Relaxed structures: Fm-3m Pt(100) on P-3m1 La2O2Se(01-11)

8 cells of Pt(100) on 2 of La2O2Se(01-11), with [001] along [2-1-10]; the film is strained by +3.5% and +1.3% in the plane and −4.0% along its normal. The learned potential PET-MAD placed the film on the substrate, for up to three pairs of terminations. DFT then relaxed up to 6 Å on each side of the interface, with the rest of the substrate held and the rest of the film rigid, and the same atoms of each slab alone.

The interface (La24O24Pt48Se12), relaxed in r2SCAN+rVV10:
108
Lattice="4.074 0 0 0 15.9508 0 0 0 43.2" pbc="T T F"
O 4.071 3.3 7.382
O 2.034 11.276 7.382
La 2.031 2.239 7.906
Se 2.035 7.755 7.866
La 4.068 10.214 7.906
Se 4.072 15.73 7.866
La 4.072 5.404 8.292
La 2.035 13.379 8.292
O 2.037 4.385 9.06
O 4.074 12.36 9.06
O 2.035 1.717 10.249
O 4.072 9.692 10.249
La 4.07 0.635 11.002
La 2.033 8.611 11.002
Se 4.072 6.25 11.197
Se 2.035 14.226 11.197
La 2.036 3.863 11.364
La 4.073 11.839 11.364
O 0 2.789 12.088
O 2.037 10.765 12.088
O 0 0.161 13.414
O 2.037 8.137 13.414
La 0 7.051 14.19
La 2.037 15.027 14.19
Se 2.037 4.683 14.333
Se 0 12.658 14.333
La 0 2.314 14.476
La 2.037 10.289 14.476
O 2.037 1.228 15.252
O 0 9.204 15.252
O 0 6.576 16.578
O 2.037 14.551 16.578
La 2.037 5.49 17.354
La 0 13.466 17.354
Se 0 3.122 17.497
Se 2.037 11.097 17.497
La 2.037 0.753 17.64
La 0 8.728 17.64
O 2.037 7.643 18.416
O 0 15.618 18.416
O 2.037 5.001 19.675
O 4.073 13.004 19.732
La 0 3.974 20.538
La 2.036 11.923 20.508
Se 2.037 1.574 20.675
La 2.036 7.118 20.775
Se 4.073 9.553 20.794
La 4.073 15.19 20.768
O 4.073 6.246 21.374
O 2.036 14.141 21.516
O 4.073 3.397 22.855
O 2.035 11.458 22.855
O 2.036 5.15 23.008
La 2.037 2.628 23.622
La 4.072 10.554 23.716
La 4.073 5.72 23.77
Se 4.073 0.201 23.931
La 2.036 13.755 23.885
O 4.072 12.74 24.352
Se 2.034 8.227 24.908
Pt 4.068 0.398 26.38
Pt 2.03 6.181 26.431
Pt 4.07 8.411 26.38
Pt 2.033 10.462 26.395
Pt 4.07 12.348 26.411
Pt 4.067 4.298 26.482
Pt 2.03 2.412 26.577
Pt 2.031 14.393 26.703
Pt 2.032 8.372 28.311
Pt 2.03 0.435 28.429
Pt 4.067 2.338 28.414
Pt 2.03 4.427 28.392
Pt 4.067 6.389 28.375
Pt 4.069 10.397 28.373
Pt 2.032 12.29 28.376
Pt 4.068 14.363 28.443
Pt 4.068 8.38 30.247
Pt 4.067 0.399 30.314
Pt 2.03 2.422 30.273
Pt 4.067 4.393 30.273
Pt 2.031 6.403 30.265
Pt 2.031 10.344 30.266
Pt 4.068 12.352 30.286
Pt 2.031 14.333 30.262
Pt 2.031 0.399 32.134
Pt 4.068 2.393 32.134
Pt 2.031 4.387 32.134
Pt 4.068 6.381 32.134
Pt 2.031 8.374 32.134
Pt 4.068 10.368 32.134
Pt 2.031 12.362 32.134
Pt 4.068 14.356 32.134
Pt 4.069 0.399 34.017
Pt 2.032 2.393 34.017
Pt 4.069 4.387 34.017
Pt 2.032 6.381 34.017
Pt 4.069 8.375 34.017
Pt 2.032 10.368 34.017
Pt 4.069 12.362 34.017
Pt 2.032 14.356 34.017
Pt 2.032 0.401 35.852
Pt 4.069 2.395 35.852
Pt 2.032 4.388 35.852
Pt 4.069 6.382 35.852
Pt 2.032 8.376 35.852
Pt 4.069 10.37 35.852
Pt 2.032 12.364 35.852
Pt 4.069 14.358 35.852

The strained slab of Fm-3m Pt(100) alone (Pt48), relaxed in r2SCAN+rVV10:
48
Lattice="4.074 0 0 0 15.9508 0 0 0 22.4" pbc="T T F"
Pt 4.066 0.445 6.572
Pt 2.029 2.439 6.572
Pt 4.066 4.432 6.572
Pt 2.029 6.426 6.572
Pt 4.066 8.42 6.572
Pt 2.03 10.414 6.572
Pt 4.066 12.408 6.572
Pt 2.029 14.401 6.572
Pt 2.029 0.444 8.409
Pt 4.066 2.438 8.409
Pt 2.029 4.432 8.409
Pt 4.066 6.426 8.409
Pt 2.029 8.42 8.409
Pt 4.066 10.414 8.409
Pt 2.029 12.407 8.409
Pt 4.066 14.401 8.409
Pt 4.065 0.444 10.272
Pt 2.028 2.438 10.272
Pt 4.065 4.432 10.272
Pt 2.028 6.426 10.272
Pt 4.065 8.42 10.272
Pt 2.028 10.413 10.272
Pt 4.065 12.407 10.272
Pt 2.028 14.401 10.272
Pt 2.028 0.444 12.142
Pt 4.065 2.438 12.142
Pt 2.028 4.432 12.142
Pt 4.065 6.426 12.142
Pt 2.028 8.42 12.142
Pt 4.065 10.414 12.142
Pt 2.028 12.407 12.142
Pt 4.065 14.401 12.142
Pt 4.066 0.445 14.025
Pt 2.029 2.438 14.025
Pt 4.066 4.432 14.025
Pt 2.029 6.426 14.025
Pt 4.066 8.42 14.025
Pt 2.029 10.414 14.025
Pt 4.066 12.408 14.025
Pt 2.029 14.402 14.025
Pt 2.029 0.446 15.86
Pt 4.066 2.44 15.86
Pt 2.029 4.434 15.86
Pt 4.066 6.428 15.86
Pt 2.029 8.421 15.86
Pt 4.066 10.415 15.86
Pt 2.029 12.409 15.86
Pt 4.066 14.403 15.86
